Relaxed structures from a DFT study of AlCl3 adsorbed on fluorinated monoclinic HfO2(001), with 7.6 bridging F per nm²

They can include metastable forms and reference structures, such as a clean host or a free molecule. Learned potentials proposed many of the starting structures, and made any amorphous part.

A slab (AlCl3F16Hf32O56), relaxed in r2SCAN+rVV10 with the first 28 atoms held:
108
Lattice="10.179 0 0 0 10.3684 0 0 0 31" pbc="T T F"
F 4.031 1.17 5
F 9.121 1.17 5
F 4.032 6.354 5
F 9.121 6.354 5
O 4.256 3.743 5.235
O 9.346 3.743 5.235
O 4.256 8.927 5.235
O 9.346 8.927 5.235
F 1.398 0.967 5.609
F 6.487 0.967 5.609
F 1.398 6.151 5.609
F 6.488 6.151 5.609
Hf 3.034 4.912 6.149
Hf 8.123 4.912 6.149
Hf 3.034 10.096 6.149
Hf 8.123 10.096 6.149
Hf 0.001 2.387 6.374
Hf 5.09 2.387 6.374
Hf 0.001 7.572 6.374
Hf 5.09 7.572 6.374
O 1.676 3.53 6.748
O 6.765 3.53 6.748
O 1.676 8.714 6.748
O 6.765 8.714 6.748
O 3.606 1.24 7.465
O 8.695 1.24 7.466
O 3.606 6.424 7.466
O 8.695 6.424 7.465
O 4.039 3.891 7.774
O 9.128 3.89 7.774
O 4.041 9.072 7.762
O 9.126 9.072 7.766
O 0.848 1.606 8.264
O 5.943 1.599 8.262
O 0.849 6.788 8.271
O 5.939 6.782 8.272
Hf 2.457 2.78 8.665
Hf 7.548 2.779 8.669
Hf 2.466 7.955 8.662
Hf 7.55 7.957 8.662
Hf 4.71 0.223 9.103
Hf 9.79 0.227 9.106
Hf 4.715 5.405 9.126
Hf 9.806 5.407 9.119
O 1.29 4.24 9.443
O 1.274 9.409 9.427
O 6.356 9.398 9.447
O 6.367 4.224 9.457
O 3.139 1.32 10.042
O 8.223 1.326 10.056
O 3.137 6.505 10.076
O 8.227 6.509 10.066
O 3.617 9.015 10.323
O 8.695 9.027 10.336
O 3.623 3.845 10.355
O 8.714 3.848 10.352
O 0.391 0.945 10.934
O 5.478 0.943 10.947
O 0.389 6.12 10.974
O 5.478 6.119 10.981
Hf 2.062 10.148 11.243
Hf 7.16 4.946 11.315
Hf 2.064 4.95 11.309
Hf 7.13 10.118 11.288
Hf 4.318 2.409 11.733
Hf 9.386 2.396 11.729
Hf 4.279 7.569 11.745
Hf 9.339 7.563 11.728
O 0.887 3.492 12.061
O 5.953 3.536 12.111
O 5.89 8.734 12.128
O 0.797 8.757 12.083
O 2.736 1.291 12.614
O 7.799 1.281 12.633
O 2.683 6.481 12.7
O 7.777 6.469 12.669
O 3.143 9.143 12.867
O 8.23 9.112 12.915
O 3.208 3.969 12.962
O 8.282 3.954 12.954
O 10.166 1.608 13.622
O 5.084 1.652 13.649
O 10.109 6.88 13.642
O 4.999 6.85 13.711
Hf 1.604 8.024 13.892
Hf 1.68 2.715 13.964
Hf 6.786 2.767 14.009
Hf 6.74 7.938 14.032
Hf 3.744 0.255 14.235
Hf 8.792 0.253 14.252
Hf 3.725 5.429 14.377
Hf 8.825 5.464 14.38
F 0.273 4.123 14.579
F 5.365 4.189 14.702
F 0.295 9.424 14.742
F 5.382 9.407 14.773
O 2.505 1.38 15.159
O 7.582 1.414 15.18
O 2.253 6.605 15.198
O 7.492 6.587 15.203
F 2.759 9.096 15.301
F 2.6 3.954 15.377
F 7.799 3.97 15.417
F 7.843 9.146 15.38
Cl 0.026 5.679 17
Al 2.055 6.516 16.952
Cl 4.099 5.647 17.089
Cl 2.009 8.167 18.23

A slab (AlCl3F16Hf32O56), relaxed in r2SCAN+rVV10 with the first 28 atoms held:
108
Lattice="10.179 0 0 0 10.3684 0 0 0 31" pbc="T T F"
F 4.031 1.17 5
F 9.121 1.17 5
F 4.032 6.354 5
F 9.121 6.354 5
O 4.256 3.743 5.235
O 9.346 3.743 5.235
O 4.256 8.927 5.235
O 9.346 8.927 5.235
F 1.398 0.967 5.609
F 6.487 0.967 5.609
F 1.398 6.151 5.609
F 6.488 6.151 5.609
Hf 3.034 4.912 6.149
Hf 8.123 4.912 6.149
Hf 3.034 10.096 6.149
Hf 8.123 10.096 6.149
Hf 0.001 2.387 6.374
Hf 5.09 2.387 6.374
Hf 0.001 7.572 6.374
Hf 5.09 7.572 6.374
O 1.676 3.53 6.748
O 6.765 3.53 6.748
O 1.676 8.714 6.748
O 6.765 8.714 6.748
O 3.606 1.24 7.465
O 8.695 1.24 7.466
O 3.606 6.424 7.466
O 8.695 6.424 7.465
O 4.036 3.891 7.774
O 9.13 3.89 7.769
O 4.039 9.072 7.763
O 9.126 9.073 7.767
O 0.848 1.604 8.265
O 5.942 1.6 8.264
O 0.852 6.785 8.269
O 5.936 6.786 8.272
Hf 2.456 2.78 8.667
Hf 7.551 2.776 8.664
Hf 2.464 7.957 8.665
Hf 7.55 7.957 8.661
Hf 4.709 0.223 9.106
Hf 9.791 0.227 9.109
Hf 4.706 5.409 9.122
Hf 9.806 5.406 9.118
O 6.365 4.229 9.438
O 1.27 9.405 9.436
O 6.359 9.4 9.445
O 1.284 4.232 9.455
O 3.137 1.322 10.047
O 8.224 1.324 10.054
O 3.131 6.508 10.081
O 8.229 6.509 10.059
O 8.714 3.843 10.338
O 3.618 9.018 10.327
O 8.698 9.029 10.338
O 3.618 3.847 10.353
O 0.392 0.944 10.943
O 5.472 0.935 10.953
O 0.389 6.123 10.973
O 5.473 6.118 10.974
Hf 7.146 4.937 11.287
Hf 2.064 4.953 11.316
Hf 2.061 10.143 11.257
Hf 7.13 10.12 11.287
Hf 4.303 2.406 11.732
Hf 9.39 2.398 11.728
Hf 9.348 7.572 11.726
Hf 4.282 7.575 11.75
O 0.868 3.519 12.092
O 5.952 3.518 12.082
O 5.902 8.729 12.124
O 0.804 8.752 12.1
O 2.717 1.298 12.624
O 7.807 1.275 12.631
O 7.775 6.459 12.647
O 2.683 6.488 12.717
O 8.27 3.937 12.916
O 3.145 9.142 12.873
O 8.235 9.11 12.922
O 3.201 3.973 12.958
O 5.072 1.652 13.646
O 10.15 1.653 13.65
O 10.11 6.875 13.645
O 5.014 6.861 13.696
Hf 1.613 7.999 13.925
Hf 1.675 2.747 13.997
Hf 6.78 2.748 13.992
Hf 6.746 7.947 14.038
Hf 3.728 0.259 14.241
Hf 8.8 0.257 14.259
Hf 8.798 5.445 14.282
Hf 3.738 5.445 14.381
F 5.398 4.2 14.641
F 0.3 4.224 14.654
F 0.307 9.431 14.738
F 5.389 9.418 14.759
O 2.479 1.378 15.161
O 7.57 1.405 15.175
O 7.551 6.595 15.188
O 2.239 6.571 15.25
F 2.78 9.085 15.297
F 2.704 3.936 15.392
F 7.823 3.966 15.378
F 7.846 9.153 15.388
Cl 4.418 5.84 16.922
Al 2.277 6.479 17.047
Cl 0.797 5.092 17.636
Cl 2.107 8.272 18.111

A slab (AlCl3F16Hf32O56), relaxed in r2SCAN+rVV10 with the first 28 atoms held:
108
Lattice="10.179 0 0 0 10.3684 0 0 0 31" pbc="T T F"
F 4.031 1.17 5
F 9.121 1.17 5
F 4.032 6.354 5
F 9.121 6.354 5
O 4.256 3.743 5.235
O 9.346 3.743 5.235
O 4.256 8.927 5.235
O 9.346 8.927 5.235
F 1.398 0.967 5.609
F 6.487 0.967 5.609
F 1.398 6.151 5.609
F 6.488 6.151 5.609
Hf 3.034 4.912 6.149
Hf 8.123 4.912 6.149
Hf 3.034 10.096 6.149
Hf 8.123 10.096 6.149
Hf 0.001 2.387 6.374
Hf 5.09 2.387 6.374
Hf 0.001 7.572 6.374
Hf 5.09 7.572 6.374
O 1.676 3.53 6.748
O 6.765 3.53 6.748
O 1.676 8.714 6.748
O 6.765 8.714 6.748
O 3.606 1.24 7.465
O 8.695 1.24 7.466
O 3.606 6.424 7.466
O 8.695 6.424 7.465
O 4.039 3.889 7.763
O 9.127 3.887 7.765
O 4.034 9.072 7.785
O 9.128 9.072 7.773
O 0.854 1.596 8.261
O 5.942 1.593 8.267
O 0.853 6.785 8.261
O 5.946 6.782 8.254
Hf 2.462 2.773 8.658
Hf 7.55 2.773 8.661
Hf 2.454 7.962 8.675
Hf 7.546 7.963 8.667
Hf 4.717 0.223 9.127
Hf 9.81 0.221 9.115
Hf 4.705 5.416 9.103
Hf 9.792 5.41 9.106
O 1.264 4.214 9.442
O 6.352 4.216 9.443
O 1.29 9.414 9.459
O 6.364 9.398 9.466
O 3.143 1.329 10.063
O 8.237 1.321 10.056
O 3.139 6.513 10.056
O 8.229 6.516 10.051
O 8.694 3.846 10.33
O 3.611 3.854 10.323
O 3.622 9.041 10.402
O 8.717 9.036 10.355
O 0.393 6.134 10.936
O 5.492 6.154 10.93
O 0.405 0.939 10.956
O 5.49 0.949 10.962
Hf 7.136 4.945 11.276
Hf 2.047 4.952 11.268
Hf 2.061 10.134 11.329
Hf 7.159 10.13 11.322
Hf 4.279 2.405 11.706
Hf 9.348 2.371 11.719
Hf 9.389 7.59 11.727
Hf 4.317 7.577 11.756
O 0.804 3.56 12.112
O 5.885 3.585 12.117
O 0.884 8.69 12.096
O 5.934 8.738 12.138
O 7.776 1.297 12.643
O 2.726 6.461 12.64
O 7.822 6.464 12.629
O 2.715 1.301 12.668
O 3.142 3.939 12.89
O 8.238 3.931 12.901
O 8.288 9.126 12.959
O 3.182 9.123 13.068
O 5.029 1.682 13.621
O 10.104 1.665 13.604
O 0.018 6.768 13.617
O 5.106 6.773 13.632
Hf 1.611 2.765 13.93
Hf 6.747 2.78 14.001
Hf 1.664 7.892 13.998
Hf 6.804 7.919 14.008
Hf 8.822 5.413 14.243
Hf 3.848 0.287 14.338
Hf 3.739 5.416 14.252
Hf 8.802 0.291 14.411
F 0.311 4.21 14.747
F 0.258 9.257 14.658
F 5.345 9.267 14.713
F 5.377 4.204 14.787
O 2.229 1.252 15.15
O 7.396 1.373 15.155
O 2.555 6.611 15.192
O 7.613 6.567 15.176
F 2.751 3.866 15.332
F 7.871 3.933 15.369
F 7.785 9.13 15.414
F 2.509 9.224 15.648
Al 2.025 0.311 16.693
Cl 9.976 0.893 16.686
Cl 4.402 0.783 16.759
Cl 1.993 9.973 18.671

A slab (AlCl3F16Hf32O56), relaxed in r2SCAN+rVV10 with the first 28 atoms held:
108
Lattice="10.179 0 0 0 10.3684 0 0 0 31" pbc="T T F"
F 4.031 1.17 5
F 9.121 1.17 5
F 4.032 6.354 5
F 9.121 6.354 5
O 4.256 3.743 5.235
O 9.346 3.743 5.235
O 4.256 8.927 5.235
O 9.346 8.927 5.235
F 1.398 0.967 5.609
F 6.487 0.967 5.609
F 1.398 6.151 5.609
F 6.488 6.151 5.609
Hf 3.034 4.912 6.149
Hf 8.123 4.912 6.149
Hf 3.034 10.096 6.149
Hf 8.123 10.096 6.149
Hf 0.001 2.387 6.374
Hf 5.09 2.387 6.374
Hf 0.001 7.572 6.374
Hf 5.09 7.572 6.374
O 1.676 3.53 6.748
O 6.765 3.53 6.748
O 1.676 8.714 6.748
O 6.765 8.714 6.748
O 3.606 1.24 7.465
O 8.695 1.24 7.466
O 3.606 6.424 7.466
O 8.695 6.424 7.465
O 4.036 3.888 7.766
O 9.13 3.888 7.762
O 4.038 9.074 7.773
O 9.128 9.075 7.774
O 0.85 1.597 8.271
O 5.939 1.604 8.271
O 0.854 6.783 8.262
O 5.937 6.79 8.264
Hf 2.461 2.773 8.662
Hf 7.556 2.771 8.661
Hf 2.458 7.963 8.669
Hf 7.546 7.964 8.665
Hf 4.716 0.223 9.119
Hf 9.804 0.221 9.126
Hf 4.7 5.411 9.106
Hf 9.799 5.407 9.102
O 1.266 4.214 9.447
O 6.363 4.225 9.427
O 6.379 9.425 9.443
O 1.277 9.407 9.457
O 8.228 6.505 10.042
O 3.137 1.324 10.066
O 8.226 1.32 10.076
O 3.133 6.51 10.056
O 3.605 3.843 10.335
O 8.707 3.83 10.323
O 3.624 9.032 10.351
O 8.712 9.029 10.355
O 0.388 6.127 10.947
O 5.479 6.129 10.934
O 0.389 0.935 10.98
O 5.477 0.935 10.974
Hf 7.15 4.964 11.243
Hf 2.039 4.934 11.287
Hf 2.069 10.13 11.315
Hf 7.153 10.134 11.309
Hf 4.248 2.379 11.728
Hf 9.367 2.385 11.745
Hf 4.295 7.58 11.729
Hf 9.407 7.594 11.733
O 0.8 3.55 12.128
O 5.885 3.573 12.082
O 0.862 8.722 12.113
O 5.976 8.675 12.06
O 2.708 6.465 12.633
O 7.825 6.476 12.614
O 2.686 1.284 12.668
O 7.771 1.298 12.7
O 3.14 3.928 12.914
O 8.232 3.959 12.866
O 3.192 9.138 12.954
O 8.297 9.154 12.962
O 5.018 1.696 13.642
O 5.075 6.793 13.622
O 10.173 6.837 13.649
O 10.088 1.666 13.711
Hf 6.693 2.84 13.891
Hf 1.649 2.754 14.032
Hf 6.768 7.899 13.963
Hf 1.696 7.952 14.01
Hf 8.832 5.439 14.235
Hf 3.702 5.437 14.251
Hf 8.813 0.245 14.378
Hf 3.735 0.28 14.378
F 5.363 9.31 14.578
F 5.385 4.241 14.741
F 0.274 9.373 14.705
F 0.292 4.224 14.774
O 2.402 1.402 15.203
O 7.34 1.421 15.197
O 2.492 6.597 15.18
O 7.593 6.563 15.159
F 7.849 3.911 15.299
F 2.753 3.961 15.38
F 7.689 9.138 15.377
F 2.709 9.153 15.417
Cl 5.115 0.491 17
Al 7.139 1.333 16.951
Cl 9.184 0.462 17.09
Cl 7.09 2.992 18.217
